Relaxed structures: P42/mnm ZnF2(101) on P42/mnm MgF2(101)

1 cell of ZnF2(101) on 1 of MgF2(101), with [010] along [010]; the film is strained by −2.1% and −2.5% in the plane and +2.5% along its normal. The learned potential PET-MAD placed the film on the substrate, for up to three pairs of terminations. DFT then relaxed up to 6 Å on each side of the interface, with the rest of the substrate held and the rest of the film rigid, and the same atoms of each slab alone.

The interface (60 F, 16 Mg and 14 Zn atoms), relaxed in r2SCAN+rVV10:
90
Lattice="4.5863 0 0 0 5.495 0 0 0 51.2" pbc="T T F"
F 0.908 2.258 6.669
F 1.381 5.004 6.667
Mg 0.13 0.723 7.456
Mg 2.162 3.471 7.455
F 3.187 1.837 8.122
F 3.69 4.585 8.123
F 0.902 0.598 9.246
F 1.39 3.345 9.246
Mg 2.314 1.75 9.956
Mg 4.566 4.497 9.956
F 3.191 0.156 10.721
F 3.689 2.903 10.721
F 1.388 1.682 11.731
F 0.905 4.429 11.731
Mg 2.293 0.093 12.496
Mg 0 2.84 12.496
F 3.682 1.252 13.261
F 3.198 3.999 13.261
F 1.388 0.015 14.258
F 0.905 2.762 14.258
Mg 0 1.173 15.022
Mg 2.293 3.921 15.022
F 3.198 2.332 15.787
F 3.682 5.08 15.787
F 0.905 1.095 16.784
F 1.388 3.842 16.784
Mg 2.293 2.254 17.548
Mg 0 5.001 17.548
F 3.198 0.665 18.313
F 3.682 3.413 18.313
F 1.388 2.175 19.31
F 0.905 4.923 19.31
Mg 2.293 0.587 20.075
Mg 0 3.334 20.075
F 3.681 1.746 20.847
F 3.199 4.494 20.847
F 1.387 0.511 21.842
F 0.907 3.259 21.842
Mg 0.002 1.672 22.62
Mg 2.292 4.42 22.62
F 3.678 0.086 23.389
F 3.203 2.833 23.39
F 0.914 1.59 24.384
F 1.38 4.337 24.384
Mg 0 0.005 25.161
Mg 2.294 2.752 25.161
F 3.222 1.186 25.928
F 3.659 3.934 25.928
F 1.396 2.691 26.93
F 0.899 5.439 26.929
Zn 2.297 1.075 27.759
Zn 4.585 3.823 27.759
F 3.672 2.232 28.589
F 3.209 4.98 28.588
F 1.373 0.982 29.584
F 0.925 3.729 29.584
Zn 0.004 2.143 30.421
Zn 2.292 4.89 30.422
F 3.222 3.307 31.249
F 3.659 0.561 31.25
F 0.936 2.034 32.241
F 1.361 4.781 32.242
Zn 0.001 0.458 33.078
Zn 2.294 3.205 33.078
F 3.229 1.631 33.917
F 3.654 4.376 33.915
F 0.936 0.336 34.91
F 1.361 3.083 34.911
Zn 2.294 1.507 35.748
Zn 0.001 4.255 35.747
F 3.654 2.678 36.585
F 3.229 5.428 36.587
F 1.361 1.385 37.581
F 0.936 4.133 37.58
Zn 0.001 2.557 38.417
Zn 2.294 5.304 38.417
F 3.654 0.979 39.254
F 3.229 3.73 39.256
F 0.916 2.472 40.257
F 1.386 5.224 40.258
Zn 0.033 0.885 41.094
Zn 2.265 3.634 41.095
F 3.185 2.015 41.838
F 3.7 4.763 41.84
F 0.895 0.785 42.99
F 1.405 3.531 42.991
Zn 2.434 1.889 43.705
Zn 4.455 4.638 43.707
F 3.168 0.326 44.53
F 3.72 3.073 44.532

The strained slab of P42/mnm ZnF2(101) alone (28 F and 14 Zn atoms), relaxed in r2SCAN+rVV10:
42
Lattice="4.5863 0 0 0 5.495 0 0 0 30.72" pbc="T T F"
F 1.428 2.702 6.578
F 0.867 5.449 6.581
Zn 2.158 1.135 7.401
Zn 0.137 3.881 7.401
F 3.703 2.232 8.113
F 3.181 4.98 8.113
F 1.405 1.002 9.268
F 0.891 3.749 9.267
Zn 4.557 2.13 10.013
Zn 2.324 4.878 10.011
F 3.677 0.539 10.849
F 3.205 3.288 10.847
F 0.936 2.038 11.851
F 1.362 4.785 11.852
Zn 0.002 0.462 12.688
Zn 2.295 3.209 12.689
F 3.23 1.635 13.527
F 3.655 4.38 13.526
F 0.936 0.34 14.521
F 1.362 3.087 14.522
Zn 2.295 1.51 15.358
Zn 0.002 4.258 15.358
F 3.655 2.681 16.195
F 3.23 5.431 16.197
F 1.362 1.388 17.191
F 0.936 4.136 17.191
Zn 0.002 2.56 18.027
Zn 2.295 5.307 18.028
F 3.655 0.983 18.865
F 3.23 3.733 18.866
F 0.917 2.476 19.867
F 1.386 5.227 19.868
Zn 0.033 0.889 20.705
Zn 2.265 3.638 20.706
F 3.186 2.019 21.449
F 3.701 4.767 21.451
F 0.895 0.789 22.601
F 1.406 3.534 22.601
Zn 2.435 1.892 23.315
Zn 4.456 4.641 23.318
F 3.168 0.329 24.141
F 3.72 3.076 24.142
